Relaxed structures: amorphous Hf35La24Y21Zr20 oxide

A learned potential made each cell by melting and quenching, and DFT then relaxed it at 0 K.

A cell of the glass, with its volume free (Hf13La9O64Y7Zr7), relaxed in r2SCAN+rVV10:
100
Lattice="11.1421 0 0 0 11.1421 0 0 0 11.1421" pbc="T T T"
O 8.353 9.127 0.011
Hf 3.41 3.793 0.135
O 4.81 5.66 0.325
O 5.744 8.597 0.371
Hf 6.924 1.882 0.551
O 3.212 8.411 0.687
O 7.373 5.447 0.932
O 0.682 7.275 0.938
Zr 7.588 7.497 0.959
O 2.616 2.251 1.208
Zr 1.384 9.104 1.263
O 8.618 1.321 1.421
Hf 4.544 9.937 1.401
O 10.7 10.138 1.491
O 5.716 0.423 1.817
O 10.695 3.728 1.769
Hf 10.591 5.86 1.804
Y 10.682 1.223 2.031
O 2.462 10.834 1.958
O 6.332 3.014 2.206
O 3.934 4.152 2.169
O 9.311 7.524 2.216
Hf 5.827 5.161 2.327
O 6.672 7.157 2.736
O 1.172 5.49 2.823
La 4.105 1.949 2.984
Hf 9.91 9.31 3.235
O 4.357 6.298 3.298
O 4.093 9.254 3.305
O 0.865 8.535 3.404
O 1.856 2.867 3.714
O 8.269 10.269 3.749
La 7.707 1.485 3.828
O 9.841 2.214 3.829
Zr 2.832 5.023 3.787
O 10.027 5.451 3.759
Hf 0.062 3.702 3.915
O 11.011 10.924 4.096
O 6.488 4.791 4.25
Y 2.153 10.263 4.253
La 8.13 6.385 4.583
Hf 4.329 7.792 4.673
O 2.554 6.791 4.941
O 4.144 0.604 5.033
Zr 0.386 6.962 5.039
O 9.79 8.23 4.97
O 3.872 3.739 5.095
O 1.022 4.963 5.373
O 6.965 2.594 5.741
O 5.714 8.859 5.793
O 1.668 0.328 5.95
O 0.182 2.6 5.853
Hf 10.823 0.681 5.952
O 3.13 9.086 5.958
Zr 5.674 4.045 6.102
O 8.8 0.707 6.159
O 4.888 6.225 6.156
La 7.946 9.675 6.16
Y 2.732 2.236 6.363
O 9.904 5.679 6.364
Hf 4.565 10.474 6.511
O 7.682 7.325 6.706
O 0.837 7.672 6.798
Hf 11.052 4.187 7.122
O 4.77 2.669 7.413
La 2.701 5.92 7.369
O 6.212 11.053 7.535
O 1.887 3.831 7.576
O 6.779 4.801 7.71
Zr 5.994 6.932 7.714
O 10.988 10.79 7.726
La 7.758 1.989 7.83
Y 1.598 9.465 7.992
O 3.355 11.071 7.989
O 9.868 2.946 8.181
La 9.344 7.037 8.326
O 8.504 9.415 8.405
O 0.124 5.454 8.702
O 5.074 8.468 8.738
O 4.597 5.838 8.905
Y 4.707 1.284 9.163
O 2.47 7.506 9.253
O 11.004 8.261 9.39
O 7.163 6.939 9.618
Y 6.761 9.649 9.668
O 2.82 2.267 9.834
O 6.782 0.688 10.03
Y 6.49 4.81 10.055
La 10.096 10.32 10.083
Hf 0.838 6.622 10.175
O 7.956 3.122 10.338
Zr 4.253 7.349 10.383
La 10.3 3.467 10.473
O 1.364 10.086 10.532
O 5.255 2.985 10.708
O 2.009 5.057 10.733
O 4.037 11.032 10.867
Hf 2.179 0.811 11.023
O 0.152 1.348 11.036
O 10.089 5.785 10.967

A cell of the glass, with its volume free (Hf12La8O62Y8Zr7), relaxed in r2SCAN+rVV10:
97
Lattice="11.0362 0 0 0 11.0362 0 0 0 11.0362" pbc="T T T"
O 1.151 7.144 0.139
O 10.087 5.335 0.193
O 9.12 0.134 0.317
O 9.958 2.937 0.448
O 3.774 5.707 0.395
O 0.543 9.859 0.491
O 5.998 5.022 0.998
O 8.692 8.534 1.005
O 3.292 9.303 1.123
O 2.244 0.809 1.301
La 8.138 4.998 1.275
O 5.86 7.671 1.429
Hf 0.428 4.264 1.607
O 6.489 10.091 1.748
O 4.484 2.473 1.803
O 7.612 2.462 1.806
Y 1.455 8.141 1.935
La 10.894 0.256 2.206
O 2.37 4.161 2.35
Y 6.007 1.098 2.464
Hf 4.666 8.926 2.529
Hf 2.624 2.142 2.733
O 0.545 2.535 2.68
La 4.383 5.166 2.709
O 0.537 6.168 2.735
Hf 7.737 8.647 2.736
O 9.673 4.301 3.008
O 3.326 7.54 3.169
O 8.375 6.811 3.358
O 0.272 9.336 3.388
O 4.639 10.619 3.749
O 6.094 8.333 4.001
O 8.428 10.043 3.951
O 1.732 0.831 4.111
Hf 10.104 5.977 4.09
O 6.299 4.353 4.269
Y 8.244 3.2 4.366
O 6.711 1.519 4.455
O 3.727 2.725 4.465
Y 6.749 6.507 5.214
La 2.164 7 5.2
O 9.653 1.857 5.385
Y 6.439 10.276 5.427
La 0.795 2.625 5.477
O 0.504 4.981 5.462
O 10.724 7.301 5.541
La 10.235 9.509 5.52
Y 3.195 11.016 5.502
Hf 5.405 2.749 5.552
O 8.803 5.236 5.58
O 4.429 6.186 5.597
O 7.6 8.534 6.242
O 2.077 9.183 6.164
O 5.032 0.997 6.485
O 7.474 2.93 6.681
O 2.313 1.48 6.833
O 4.642 9.647 6.997
O 5.285 3.979 7.097
Zr 10.336 5.743 7.108
Zr 8.804 1.417 7.238
O 10.261 11.015 7.274
O 7.316 0.113 7.378
O 6.601 6.333 7.414
O 2.48 6.774 7.487
Zr 4.348 5.73 7.614
O 0.481 3.144 7.928
O 9.459 7.354 7.898
Zr 2.966 8.792 8.047
Zr 7.11 4.39 8.183
Hf 7.589 8.071 8.198
O 9.117 4.543 8.304
Zr 5.358 0.083 8.469
Hf 2.3 2.365 8.552
O 3.127 4.255 8.59
O 0.264 5.667 8.877
O 4.217 1.701 9.115
O 1.339 9.336 9.109
O 9.408 1.853 9.155
O 4.151 7.3 9.193
O 5.515 5.134 9.333
O 6.297 9.29 9.296
O 8.874 9.378 9.359
O 3.782 10.175 9.413
Y 10.603 10.834 9.431
Hf 10.561 3.803 9.656
O 1.389 1.042 9.758
Y 2.227 5.885 9.891
O 7.248 3.409 9.991
O 7.441 6.899 10.03
La 10.164 7.484 10.262
O 6.623 0.69 10.409
La 4.819 3.345 10.658
O 1.301 3.919 10.744
Hf 5.466 6.689 10.707
Hf 2.335 10.527 10.809
Zr 7.522 9.848 10.855
Hf 8.257 1.918 10.978

A cell of the glass, with its volume free (Hf12La9O62Y7Zr7), relaxed in r2SCAN+rVV10:
97
Lattice="11.1045 0 0 0 11.1045 0 0 0 11.1045" pbc="T T T"
O 0.576 10.482 0.098
Hf 5.496 6.766 0.183
O 0.951 7.604 0.152
O 3.859 5.178 0.415
O 5.988 8.699 0.425
O 3.653 10.677 0.434
O 8.292 0.509 0.625
Zr 2.236 1.031 0.695
O 0.897 2.663 0.703
O 3.559 7.709 0.877
O 6.155 3.757 1.099
Zr 9.747 10.326 1.179
O 3.77 2.281 1.299
Hf 7.776 4.872 1.397
Hf 4.497 9.391 1.617
La 6.307 1.57 1.685
La 11.035 4.24 1.907
O 5.988 6.027 2.018
Hf 1.754 7.861 2.011
O 8.767 3.101 2.076
O 8.573 9.309 2.475
O 10.324 0.601 2.638
O 0.242 9.147 2.556
La 4.121 4.342 2.673
O 5.286 10.892 2.709
O 8.539 6.063 2.822
O 0.383 6.487 2.774
O 2.051 0.634 2.87
O 3.005 9.193 3.049
O 2.887 6.662 3.4
O 5.552 8.238 3.375
O 1.923 4.091 3.625
O 4.955 2.26 3.744
Y 9.767 7.805 3.65
O 7.513 1.111 3.753
Hf 9.379 1.98 3.76
Hf 6.628 6.485 3.853
Y 6.991 9.933 3.999
Hf 0.466 10.615 4.006
Zr 3.679 0.493 4.083
O 6.835 4.404 4.136
O 10.502 3.685 4.191
Zr 1.316 5.914 4.569
Hf 3.917 8.077 4.718
O 7.849 7.7 4.893
O 10.991 1.25 5.007
O 4.737 10.104 5.042
Hf 6.502 2.505 5.051
O 5.012 6.317 5.107
O 10.2 9.584 5.056
O 2.022 10.313 5.244
Zr 1.237 2.834 5.305
O 2.976 1.878 5.422
O 10.53 6.483 5.475
O 8.595 2.368 5.651
O 1.957 7.514 5.743
La 8.884 4.71 5.944
O 7.262 10.186 6.098
O 1.41 4.676 6.165
O 5.553 1.343 6.394
O 6.617 3.739 6.663
O 4.135 8.381 6.748
La 8.554 8.488 7.024
Hf 2.054 9.257 7.019
Hf 5.392 10.137 7.064
La 10.079 0.818 7.324
O 1.108 2.175 7.288
La 5.386 5.65 7.418
O 7.727 6.228 7.568
Y 0.554 6.278 7.574
O 3.28 10.598 7.641
Y 3.353 1.606 7.7
O 0.171 9.896 7.911
O 10.135 4.666 8.018
Hf 6.469 2.209 8.206
O 6.598 8.976 8.254
O 4.667 3.35 8.385
O 8.05 0.966 8.504
O 5.395 0.378 8.6
O 1.696 7.993 8.624
O 10.038 7.266 8.869
O 1.836 5.216 8.955
O 7.683 3.78 9.065
Zr 8.737 5.566 9.278
O 10.358 1.655 9.414
La 0.796 3.248 9.427
O 4.798 6.59 9.426
Zr 0.091 8.971 9.821
O 2.724 1.886 9.893
La 6.908 10.384 10.031
Y 2.692 6.715 10.117
O 6.309 1.896 10.362
Y 8.664 2.319 10.454
O 9.322 9.404 10.457
Y 4.476 3.266 10.566
O 7.363 6.093 10.841
O 9.457 4.525 11.08

A cell of the glass, with its volume free (Hf13La8O64Y8Zr7), relaxed in r2SCAN+rVV10:
100
Lattice="11.2654 0 0 0 11.2654 0 0 0 11.2654" pbc="T T T"
La 10.103 2.694 0.12
La 6.537 10.236 0.321
Y 9.454 6.854 0.413
O 3.047 9.332 0.358
O 9.736 0.355 0.472
O 6.021 1.335 0.562
O 10.561 8.839 0.767
O 1.544 5.213 1.029
O 8.22 3.667 1.145
Hf 3.51 4.814 1.134
O 5.681 4.786 1.318
O 3.645 6.921 1.261
O 3.391 2.757 1.399
Hf 1.801 1.228 1.5
Y 1.416 8.348 1.475
O 0.455 2.589 1.933
O 0.959 10.687 1.867
Hf 10.176 10.475 2.046
O 8.14 10.206 2.142
Hf 4.94 1.661 2.152
O 8.122 6.241 2.342
La 5.717 7.205 2.3
O 3.416 0.414 2.441
O 10.768 6.477 2.401
O 5.613 9.589 2.429
Zr 7.246 4.329 2.75
Y 0.769 4.661 2.994
O 3.212 5.121 3.134
O 5.534 3.093 3.457
O 10.43 0.456 3.683
Hf 9.426 7.229 3.728
O 1.978 8.754 3.718
O 10.254 9.036 3.699
O 5.713 0.583 3.82
Y 3.881 10.021 3.832
Zr 7.079 10.09 3.817
O 8.02 2.789 3.884
O 6.121 5.491 4.2
O 4.414 7.755 4.186
O 7.54 8.121 4.158
O 10.842 3.531 4.593
Hf 4.288 4.357 4.635
Zr 9.738 1.933 4.812
O 1.184 5.933 4.769
O 2.644 3.183 4.988
Zr 2.612 7.271 4.996
O 7.91 0.166 5.183
Zr 6.588 1.955 5.19
La 0.351 10.239 5.309
O 9.612 6.419 5.491
O 5.776 9.62 5.514
O 2.925 10.989 5.552
La 6.099 7.198 5.92
O 5.167 3.11 6.1
O 3.942 5.738 6.081
O 10.628 1.049 6.419
Y 3.418 1.693 6.381
O 8.224 2.435 6.432
La 0.879 4.361 6.41
O 0.302 8.254 6.571
O 2.847 8.343 6.646
O 5.684 0.644 6.93
O 9.07 9.4 6.886
Hf 7.391 10.495 6.987
Hf 9.664 7.55 7.168
Y 4.224 9.984 7.313
O 7.799 6.919 7.684
O 2.494 3.158 7.783
O 6.263 9.148 7.985
Zr 9.409 2.056 8.056
O 10.983 3.324 8.122
O 2.775 0.555 8.264
Y 3.951 4.887 8.288
O 1.725 5.918 8.261
Hf 1.392 8.013 8.33
O 8.129 0.289 8.503
O 5.082 6.694 8.911
O 10.629 7.544 8.924
Hf 1.311 1.976 9.019
O 3.32 8.759 9.009
La 6.024 1.499 9.187
O 1.027 9.853 9.153
O 10.76 1.119 9.347
O 5.369 3.604 9.317
Hf 6.856 7.618 9.373
O 8.268 2.823 9.589
O 4.808 10.889 9.802
La 10.084 10.142 9.852
Hf 2.827 10.512 10.046
Zr 1.047 5.363 10.284
O 8.112 8.923 10.35
O 1.236 3.336 10.395
O 3.382 5.36 10.413
O 7.71 6.199 10.511
O 1.604 7.377 10.53
Hf 3.792 7.463 10.548
Y 6.94 4.273 10.705
O 1.886 0.885 10.812
O 10.434 5.156 10.86
O 5.655 8.101 11.106

A cell of the glass, with its volume free (Hf12La9O62Y7Zr7), relaxed in r2SCAN+rVV10:
97
Lattice="10.9285 0 0 0 10.9285 0 0 0 10.9285" pbc="T T T"
O 8.746 1.915 0.04
O 3.006 2.112 0.033
La 6.772 5.628 0.009
O 6.886 10.52 0.041
O 1.349 8.161 0.098
Hf 8.498 9.261 0.265
O 1.344 10.672 0.441
O 9.951 7.893 0.823
O 4.873 4.373 0.889
Zr 3.173 7.576 1
O 5.159 7.829 1.077
Y 3.512 0.169 1.329
Y 9.795 3.676 1.338
O 9.827 10.583 1.278
O 0.555 2.241 1.364
O 5.307 1.588 1.46
Hf 0.459 9.242 1.693
La 2.834 4.082 1.936
O 7.849 4.404 1.931
O 7.818 9.044 2.153
La 7.651 0.96 2.258
O 0.091 5.302 2.335
O 2.497 9.107 2.267
O 6.641 6.465 2.609
O 2.833 6.413 2.737
La 8.916 6.766 2.763
Hf 6.02 8.453 2.823
O 2.694 1.704 2.953
O 4.995 10.248 3.069
O 9.626 2.334 3.18
Zr 0.618 1.623 3.358
O 10.904 7.997 3.382
O 0.477 10.611 3.376
Zr 6.747 4.609 3.619
O 4.645 4.26 3.822
Hf 1.058 6.265 3.86
O 6.907 2.629 3.97
La 4.72 1.772 4.213
O 8.234 0.215 4.28
O 4.808 7.648 4.347
O 2.086 4.551 4.405
O 7.492 8.282 4.521
La 3.109 9.362 4.595
Y 9.741 9.666 4.649
O 8.325 5.249 4.676
Hf 3.877 5.802 4.95
O 2.349 7.194 5.324
O 0.423 2.045 5.363
La 8.751 2.069 5.584
O 3.491 0.444 5.736
O 0.139 6.038 5.665
O 5.828 5.772 5.795
O 1.135 9.494 5.811
Hf 6.268 7.795 5.958
O 9.763 8.245 6.271
O 5.646 1.923 6.426
Y 1.136 4.042 6.406
O 9.678 10.915 6.571
Y 9.009 6.074 6.721
O 5.08 9.244 6.655
O 3.453 5.175 6.841
Y 1.208 0.474 6.898
Zr 0.824 7.776 6.901
O 9.948 3.962 7.156
Hf 4.854 0.257 7.305
O 2.223 2.41 7.41
O 7.568 7.92 7.436
La 5.713 3.966 7.579
Hf 9.03 9.496 7.788
O 8.255 2.066 8.029
O 7.046 10.473 8.064
O 7.693 5.014 8.182
O 3.152 10.501 8.201
O 10.429 6.805 8.291
O 0.253 9.355 8.29
O 2.295 7.607 8.453
O 1.419 4.734 8.701
Hf 3.198 5.799 8.848
Zr 9.048 3.68 8.951
O 1.035 0.814 9.148
O 5.3 1.162 9.184
O 3.917 3.802 9.199
O 5.068 6.45 9.219
Hf 1.962 2.807 9.292
La 5.616 8.765 9.432
Hf 7.364 0.995 9.505
Zr 1.902 9.682 9.532
O 9.204 10.522 9.625
O 10.882 2.974 9.904
O 6.765 3.235 9.918
Y 0.182 6.375 10.224
O 7.534 7.816 10.262
O 9.278 5.088 10.575
Zr 10.669 1.014 10.748
Hf 4.969 2.701 10.73
O 3.651 9.394 10.678
O 2.53 5.86 10.884

A cell of the glass, with its volume free (Hf13La8O64Y8Zr7), relaxed in r2SCAN+rVV10:
100
Lattice="11.1459 0 0 0 11.1459 0 0 0 11.1459" pbc="T T T"
O 5.292 9.685 0.099
La 0.789 10.286 0.232
O 8.642 5.797 0.374
Hf 9.754 1.751 0.469
La 0.062 5.52 0.542
Hf 1.731 2.513 0.842
Y 6.352 0.374 0.871
Hf 7.625 4.027 0.944
Y 3.569 8.469 1.074
O 5.778 6.792 1.177
O 1.209 7.693 1.322
O 0.243 1.226 1.492
O 6.313 2.622 1.516
O 8.462 0.796 1.613
O 9.434 3.458 1.685
La 8.025 7.63 1.695
O 10.097 9.47 1.812
O 3.827 5.443 1.926
O 2.425 10.167 2.033
O 1.129 4.135 2.109
O 7.199 9.734 2.225
O 3.006 2.219 2.514
O 5.041 0.106 2.665
O 7.268 5.114 2.685
O 10.108 6.458 2.664
Zr 0.017 8.148 2.89
Hf 5.473 6.104 3.115
Hf 2.815 4.226 3.241
Zr 8.925 10.681 3.2
O 4.318 7.851 3.262
Hf 3.061 0.297 3.386
La 5.971 2.269 3.695
Y 9.318 4.6 3.673
O 6.789 7.652 3.812
Zr 5.832 9.556 3.798
O 4.747 4.325 4.025
O 7.23 0.044 4.332
O 2.174 5.869 4.291
O 9.451 8.963 4.325
O 9.988 0.715 4.44
O 1.107 8.793 4.382
O 3.846 9.896 4.594
O 1.549 0.498 4.709
O 7.874 3.14 4.711
O 10.958 3.952 4.921
Y 2.874 7.858 5.042
O 4.216 1.23 5.094
Hf 0.269 1.979 5.088
O 2.197 3.178 5.106
O 8.837 5.596 5.632
Hf 1.276 5.006 5.908
O 6.222 5.933 5.924
La 7.993 7.724 5.926
O 6.058 9.52 5.921
La 0.233 10.073 6.093
Hf 7.436 4.274 6.282
Hf 3.776 2.642 6.507
Zr 4.306 10.47 6.528
O 0.878 6.962 6.556
La 7.623 0.319 6.656
O 10.987 1.562 6.905
O 5.503 3.637 6.889
O 3.037 4.678 6.946
O 3.773 7.316 6.982
O 2.408 9.77 6.969
O 9.309 9.96 7.189
O 5.043 0.973 7.471
O 7.875 2.394 7.462
Zr 4.899 5.79 7.453
O 0.374 4.571 7.672
O 2.806 2.138 8.135
O 7.786 4.713 8.234
O 9.041 7.43 8.153
Hf 11.003 6.65 8.298
O 4.551 9.597 8.435
La 9.901 3.093 8.528
O 6.243 6.963 8.651
Y 2.573 8.226 8.742
O 7.285 10.156 8.816
Y 2.207 4.093 9.028
O 0.062 8.67 9.031
Y 6.297 2.966 9.089
O 4.445 4.617 9.126
Hf 9.218 9.475 9.141
Y 3.765 0.394 9.501
O 9.974 5.427 9.525
O 1.444 6.301 9.492
Hf 8.037 6.185 9.591
Zr 5.986 8.806 9.603
O 9.856 0.032 10.22
O 5.468 1.377 10.282
O 4.024 7.229 10.311
O 8.009 8.219 10.406
O 2.662 9.579 10.374
O 8.308 2.742 10.455
O 0.186 3.097 10.593
O 6.459 4.776 10.587
O 2.237 1.048 10.812
O 2.845 4.055 11.104
Zr 4.529 5.457 11.074
